Relaxed structures from a DFT study of the reaction H* + H* → H2(g) (recombinative desorption) at neighbouring atoms of two dimers in one row (Si-H and Si-H) on otherwise clean Si(001)-2×1, calculated in a cell of four dimers

They can include metastable forms and reference structures, such as a clean host or a free molecule. Learned potentials proposed many of the starting structures, and made any amorphous part.

A slab (H18Si56), relaxed in r2SCAN+rVV10 with the first 32 atoms held:
74
Lattice="10.8716 0 0 0 10.8716 0 0 0 22.5" pbc="T T F"
H 1.917 0.801 6
H 7.353 0.801 6
H 0.801 1.917 6
H 6.237 1.917 6
H 4.635 3.519 6
H 10.07 3.519 6
H 3.519 4.635 6
H 8.955 4.635 6
H 1.917 6.237 6
H 7.353 6.237 6
H 0.801 7.353 6
H 6.237 7.353 6
H 4.635 8.955 6
H 10.07 8.955 6
H 3.519 10.07 6
H 8.955 10.07 6
Si 2.718 0 6.968
Si 8.154 0 6.968
Si 0 2.718 6.968
Si 5.436 2.718 6.968
Si 2.718 5.436 6.968
Si 8.154 5.436 6.968
Si 0 8.154 6.968
Si 5.436 8.154 6.968
Si 4.077 1.359 8.327
Si 9.513 1.359 8.327
Si 1.359 4.077 8.327
Si 6.795 4.077 8.327
Si 4.077 6.795 8.327
Si 9.513 6.795 8.327
Si 1.359 9.513 8.327
Si 6.795 9.513 8.327
Si 5.455 0.017 9.684
Si 8.115 2.679 9.682
Si 2.761 2.755 9.68
Si 0.011 5.443 9.684
Si 5.425 5.436 9.693
Si 2.679 8.11 9.68
Si 8.183 8.193 9.682
Si 10.86 10.856 9.678
Si 1.373 1.376 10.942
Si 4.074 9.485 10.936
Si 9.484 4.067 10.95
Si 6.809 6.83 10.977
Si 6.78 1.348 11.139
Si 4.096 4.089 11.126
Si 1.347 6.77 11.13
Si 9.526 9.529 11.117
Si 2.73 10.861 12.245
Si 10.87 2.715 12.271
Si 8.136 5.422 12.281
Si 5.404 8.165 12.316
Si 8.171 0.004 12.53
Si 5.459 2.748 12.541
Si 2.716 5.417 12.535
Si 10.84 8.127 12.51
Si 1.422 9.541 13.733
Si 3.944 1.372 13.75
Si 9.495 1.517 13.806
Si 1.358 3.92 13.795
Si 6.913 4.147 13.808
Si 4.166 6.817 13.789
Si 9.361 6.78 13.797
Si 6.866 9.361 13.819
Si 0.687 0.733 14.524
Si 10.165 4.728 14.518
Si 4.893 10.281 14.534
Si 3.222 8.635 14.944
Si 5.984 5.954 15.014
Si 2.294 2.262 15.229
Si 8.575 3.182 15.221
Si 7.707 7.669 15.249
H 5.526 5.519 16.368
H 2.94 8.436 16.393

A slab (H16Si56), relaxed in r2SCAN+rVV10 with the first 32 atoms held:
72
Lattice="10.8716 0 0 0 10.8716 0 0 0 22.5" pbc="T T F"
H 1.917 0.801 6
H 7.353 0.801 6
H 0.801 1.917 6
H 6.237 1.917 6
H 4.635 3.519 6
H 10.07 3.519 6
H 3.519 4.635 6
H 8.955 4.635 6
H 1.917 6.237 6
H 7.353 6.237 6
H 0.801 7.353 6
H 6.237 7.353 6
H 4.635 8.955 6
H 10.07 8.955 6
H 3.519 10.07 6
H 8.955 10.07 6
Si 2.718 0 6.968
Si 8.154 0 6.968
Si 0 2.718 6.968
Si 5.436 2.718 6.968
Si 2.718 5.436 6.968
Si 8.154 5.436 6.968
Si 0 8.154 6.968
Si 5.436 8.154 6.968
Si 4.077 1.359 8.327
Si 9.513 1.359 8.327
Si 1.359 4.077 8.327
Si 6.795 4.077 8.327
Si 4.077 6.795 8.327
Si 9.513 6.795 8.327
Si 1.359 9.513 8.327
Si 6.795 9.513 8.327
Si 5.453 0.017 9.685
Si 8.114 2.68 9.681
Si 2.757 2.756 9.681
Si 5.419 5.419 9.685
Si 0.019 5.45 9.68
Si 2.694 8.125 9.686
Si 8.177 8.183 9.686
Si 10.853 10.857 9.68
Si 1.372 1.374 10.938
Si 9.5 4.061 10.938
Si 6.795 6.805 10.962
Si 4.076 9.502 10.962
Si 6.776 1.352 11.139
Si 4.095 4.084 11.139
Si 1.358 6.779 11.124
Si 9.513 9.528 11.124
Si 2.738 0.028 12.26
Si 0 2.717 12.267
Si 8.133 5.407 12.26
Si 5.436 8.154 12.303
Si 8.165 0.015 12.54
Si 2.706 5.421 12.541
Si 0 8.154 12.505
Si 5.436 2.718 12.562
Si 9.437 6.732 13.749
Si 1.435 9.575 13.75
Si 3.922 1.355 13.796
Si 9.506 1.519 13.809
Si 1.364 3.916 13.808
Si 6.949 4.08 13.797
Si 4.131 6.854 13.789
Si 6.742 9.453 13.789
Si 0.702 0.763 14.537
Si 10.167 4.669 14.535
Si 5.986 5.931 14.849
Si 4.884 10.374 14.845
Si 7.603 7.589 14.903
Si 3.266 8.715 14.905
Si 2.301 2.295 15.266
Si 8.568 3.139 15.269

A slab (H20Si56), relaxed in r2SCAN+rVV10 with the first 32 atoms held:
76
Lattice="10.8716 0 0 0 10.8716 0 0 0 22.5" pbc="T T F"
H 1.917 0.801 6
H 7.353 0.801 6
H 0.801 1.917 6
H 6.237 1.917 6
H 4.635 3.519 6
H 10.07 3.519 6
H 3.519 4.635 6
H 8.955 4.635 6
H 1.917 6.237 6
H 7.353 6.237 6
H 0.801 7.353 6
H 6.237 7.353 6
H 4.635 8.955 6
H 10.07 8.955 6
H 3.519 10.07 6
H 8.955 10.07 6
Si 2.718 0 6.968
Si 8.154 0 6.968
Si 0 2.718 6.968
Si 5.436 2.718 6.968
Si 2.718 5.436 6.968
Si 8.154 5.436 6.968
Si 0 8.154 6.968
Si 5.436 8.154 6.968
Si 4.077 1.359 8.327
Si 9.513 1.359 8.327
Si 1.359 4.077 8.327
Si 6.795 4.077 8.327
Si 4.077 6.795 8.327
Si 9.513 6.795 8.327
Si 1.359 9.513 8.327
Si 6.795 9.513 8.327
Si 5.457 0.021 9.683
Si 8.116 2.683 9.684
Si 2.755 2.752 9.685
Si 0.013 5.447 9.685
Si 5.414 5.415 9.683
Si 2.688 8.118 9.681
Si 8.184 8.19 9.68
Si 10.858 10.86 9.685
Si 6.796 6.81 10.941
Si 4.077 9.497 10.941
Si 1.378 1.37 10.956
Si 9.494 4.065 10.956
Si 6.779 1.356 11.14
Si 4.093 4.08 11.14
Si 1.355 6.775 11.125
Si 9.516 9.532 11.125
Si 2.751 0.012 12.261
Si 0 2.716 12.286
Si 8.12 5.422 12.261
Si 5.436 8.153 12.267
Si 8.154 0.006 12.541
Si 2.717 5.43 12.54
Si 0 8.153 12.506
Si 5.436 2.718 12.563
Si 9.412 6.749 13.749
Si 1.458 9.56 13.749
Si 3.958 1.307 13.797
Si 9.5 1.509 13.818
Si 1.37 3.925 13.816
Si 6.914 4.128 13.798
Si 4.157 6.873 13.767
Si 6.714 9.435 13.766
Si 0.703 0.747 14.538
Si 10.166 4.688 14.534
Si 5.932 5.916 14.985
Si 7.617 7.632 14.992
Si 3.253 8.676 14.992
Si 4.938 10.391 14.984
Si 2.31 2.268 15.228
Si 8.56 3.166 15.23
H 5.554 5.567 16.386
H 8.031 8.01 16.375
H 2.84 8.299 16.375
H 5.318 10.741 16.384

A slab (H18Si56), relaxed in r2SCAN+rVV10 with the first 32 atoms held:
74
Lattice="10.8716 0 0 0 10.8716 0 0 0 22.5" pbc="T T F"
H 1.917 0.801 6
H 7.353 0.801 6
H 0.801 1.917 6
H 6.237 1.917 6
H 4.635 3.519 6
H 10.07 3.519 6
H 3.519 4.635 6
H 8.955 4.635 6
H 1.917 6.237 6
H 7.353 6.237 6
H 0.801 7.353 6
H 6.237 7.353 6
H 4.635 8.955 6
H 10.07 8.955 6
H 3.519 10.07 6
H 8.955 10.07 6
Si 2.718 0 6.968
Si 8.154 0 6.968
Si 0 2.718 6.968
Si 5.436 2.718 6.968
Si 2.718 5.436 6.968
Si 8.154 5.436 6.968
Si 0 8.154 6.968
Si 5.436 8.154 6.968
Si 4.077 1.359 8.327
Si 9.513 1.359 8.327
Si 1.359 4.077 8.327
Si 6.795 4.077 8.327
Si 4.077 6.795 8.327
Si 9.513 6.795 8.327
Si 1.359 9.513 8.327
Si 6.795 9.513 8.327
Si 5.457 0.019 9.683
Si 8.115 2.683 9.681
Si 2.755 2.751 9.684
Si 0.013 5.448 9.684
Si 5.417 5.418 9.685
Si 2.692 8.121 9.684
Si 8.181 8.188 9.682
Si 10.858 10.859 9.682
Si 1.378 1.367 10.954
Si 9.494 4.063 10.951
Si 6.8 6.809 10.952
Si 4.084 9.497 10.953
Si 6.777 1.357 11.136
Si 4.091 4.082 11.136
Si 1.355 6.777 11.122
Si 9.515 9.532 11.12
Si 2.751 0.01 12.265
Si 0 2.715 12.278
Si 8.123 5.415 12.267
Si 5.437 8.146 12.29
Si 8.163 0.017 12.533
Si 2.714 5.429 12.536
Si 0.001 8.159 12.5
Si 5.438 2.723 12.556
Si 9.423 6.756 13.749
Si 1.452 9.561 13.748
Si 3.95 1.333 13.791
Si 9.499 1.519 13.815
Si 1.361 3.93 13.804
Si 6.915 4.12 13.799
Si 4.147 6.862 13.776
Si 6.734 9.458 13.775
Si 0.697 0.75 14.53
Si 10.16 4.693 14.53
Si 7.605 7.617 14.936
Si 4.914 10.385 14.907
Si 5.926 5.903 14.982
Si 3.247 8.674 14.988
Si 2.298 2.279 15.224
Si 8.558 3.166 15.241
H 5.56 5.557 16.385
H 2.844 8.318 16.379
